Relaxed structures: Fm-3m MgO(100) on R-3m RbLuSe2(0001)

10 cells of MgO(100) on 6 of RbLuSe2(0001), with [001] along [1-210]; the film is strained by +2.1% and −1.8% in the plane and +0.2% along its normal. The learned potential PET-MAD placed the film on the substrate, for up to three pairs of terminations. DFT then relaxed up to 6 Å on each side of the interface, with the rest of the substrate held and the rest of the film rigid, and the same atoms of each slab alone.

The strained slab of Fm-3m MgO(100) alone (90 Mg and 90 O atoms), relaxed in r2SCAN+rVV10:
180
Lattice="-8.2219 0 0 -2.0555 -10.6806 0 0 0 30.24" pbc="T T F"
O -9.47 -9.796 6.701
Mg -7.415 -9.796 6.742
O -5.359 -9.796 6.701
Mg -3.304 -9.796 6.742
Mg -9.47 -7.66 6.742
O -7.415 -7.66 6.701
Mg -5.359 -7.66 6.742
O -3.304 -7.66 6.701
Mg -7.415 -5.524 6.742
O -5.359 -5.524 6.701
Mg -3.304 -5.524 6.742
O -1.248 -5.524 6.701
O -7.415 -3.388 6.701
Mg -5.359 -3.388 6.742
O -3.304 -3.388 6.701
Mg -1.248 -3.388 6.742
Mg -7.415 -1.252 6.742
O -5.359 -1.252 6.701
Mg -3.304 -1.252 6.742
O -1.248 -1.252 6.701
Mg -9.47 -9.796 8.82
O -7.415 -9.796 8.827
Mg -5.359 -9.796 8.82
O -3.304 -9.796 8.827
O -9.47 -7.66 8.827
Mg -7.415 -7.66 8.82
O -5.359 -7.66 8.827
Mg -3.304 -7.66 8.82
O -7.415 -5.524 8.827
Mg -5.359 -5.524 8.82
O -3.304 -5.524 8.827
Mg -1.248 -5.524 8.82
Mg -7.415 -3.388 8.82
O -5.359 -3.388 8.827
Mg -3.304 -3.388 8.82
O -1.248 -3.388 8.827
O -7.415 -1.252 8.827
Mg -5.359 -1.252 8.82
O -3.304 -1.252 8.827
Mg -1.248 -1.252 8.82
O -9.47 -9.796 10.924
Mg -7.415 -9.796 10.925
O -5.359 -9.796 10.924
Mg -3.304 -9.796 10.925
Mg -9.47 -7.66 10.925
O -7.415 -7.66 10.924
Mg -5.359 -7.66 10.925
O -3.304 -7.66 10.924
Mg -7.415 -5.524 10.925
O -5.359 -5.524 10.924
Mg -3.304 -5.524 10.925
O -1.248 -5.524 10.924
O -7.415 -3.388 10.924
Mg -5.359 -3.388 10.925
O -3.304 -3.388 10.924
Mg -1.248 -3.388 10.925
Mg -7.415 -1.252 10.925
O -5.359 -1.252 10.924
Mg -3.304 -1.252 10.925
O -1.248 -1.252 10.924
Mg -9.47 -9.796 13.024
O -7.415 -9.796 13.024
Mg -5.359 -9.796 13.024
O -3.304 -9.796 13.024
O -9.47 -7.66 13.024
Mg -7.415 -7.66 13.024
O -5.359 -7.66 13.024
Mg -3.304 -7.66 13.024
O -7.415 -5.524 13.024
Mg -5.359 -5.524 13.024
O -3.304 -5.524 13.024
Mg -1.248 -5.524 13.024
Mg -7.415 -3.388 13.024
O -5.359 -3.388 13.024
Mg -3.304 -3.388 13.024
O -1.248 -3.388 13.024
O -7.415 -1.252 13.024
Mg -5.359 -1.252 13.024
O -3.304 -1.252 13.024
Mg -1.248 -1.252 13.024
O -9.47 -9.796 15.12
Mg -7.415 -9.796 15.12
O -5.359 -9.796 15.12
Mg -3.304 -9.796 15.12
Mg -9.47 -7.66 15.12
O -7.415 -7.66 15.12
Mg -5.359 -7.66 15.12
O -3.304 -7.66 15.12
Mg -7.415 -5.524 15.12
O -5.359 -5.524 15.12
Mg -3.304 -5.524 15.12
O -1.248 -5.524 15.12
O -7.415 -3.388 15.12
Mg -5.359 -3.388 15.12
O -3.304 -3.388 15.12
Mg -1.248 -3.388 15.12
Mg -7.415 -1.252 15.12
O -5.359 -1.252 15.12
Mg -3.304 -1.252 15.12
O -1.248 -1.252 15.12
Mg -9.47 -9.796 17.216
O -7.415 -9.796 17.216
Mg -5.359 -9.796 17.216
O -3.304 -9.796 17.216
O -9.47 -7.66 17.216
Mg -7.415 -7.66 17.216
O -5.359 -7.66 17.216
Mg -3.304 -7.66 17.216
O -7.415 -5.524 17.216
Mg -5.359 -5.524 17.216
O -3.304 -5.524 17.216
Mg -1.248 -5.524 17.216
Mg -7.415 -3.388 17.216
O -5.359 -3.388 17.216
Mg -3.304 -3.388 17.216
O -1.248 -3.388 17.216
O -7.415 -1.252 17.216
Mg -5.359 -1.252 17.216
O -3.304 -1.252 17.216
Mg -1.248 -1.252 17.216
O -9.472 -9.797 19.298
Mg -7.416 -9.797 19.315
O -5.361 -9.797 19.298
Mg -3.305 -9.797 19.315
Mg -9.471 -7.661 19.315
O -7.416 -7.661 19.298
Mg -5.36 -7.661 19.315
O -3.305 -7.661 19.298
Mg -7.416 -5.525 19.315
O -5.361 -5.525 19.298
Mg -3.305 -5.525 19.315
O -1.25 -5.525 19.298
O -7.416 -3.389 19.298
Mg -5.36 -3.389 19.315
O -3.305 -3.389 19.298
Mg -1.249 -3.389 19.315
Mg -7.416 -1.253 19.315
O -5.361 -1.253 19.298
Mg -3.305 -1.253 19.315
O -1.25 -1.253 19.298
Mg -9.472 -9.797 21.409
O -7.417 -9.799 21.39
Mg -5.361 -9.797 21.409
O -3.306 -9.799 21.39
O -9.472 -7.662 21.39
Mg -7.416 -7.661 21.409
O -5.361 -7.662 21.39
Mg -3.305 -7.661 21.409
O -7.417 -5.526 21.39
Mg -5.361 -5.525 21.409
O -3.306 -5.526 21.39
Mg -1.25 -5.525 21.409
Mg -7.416 -3.389 21.409
O -5.361 -3.39 21.39
Mg -3.305 -3.389 21.409
O -1.25 -3.39 21.39
O -7.417 -1.254 21.39
Mg -5.361 -1.252 21.409
O -3.306 -1.254 21.39
Mg -1.25 -1.252 21.409
O -9.471 -9.799 23.512
Mg -7.416 -9.799 23.495
O -5.36 -9.799 23.512
Mg -3.305 -9.799 23.495
Mg -9.471 -7.663 23.495
O -7.416 -7.663 23.512
Mg -5.36 -7.663 23.495
O -3.305 -7.663 23.512
Mg -7.416 -5.527 23.495
O -5.36 -5.527 23.512
Mg -3.305 -5.527 23.495
O -1.249 -5.527 23.512
O -7.416 -3.391 23.512
Mg -5.36 -3.391 23.495
O -3.305 -3.391 23.512
Mg -1.249 -3.391 23.495
Mg -7.416 -1.255 23.495
O -5.36 -1.255 23.512
Mg -3.305 -1.255 23.495
O -1.249 -1.255 23.512
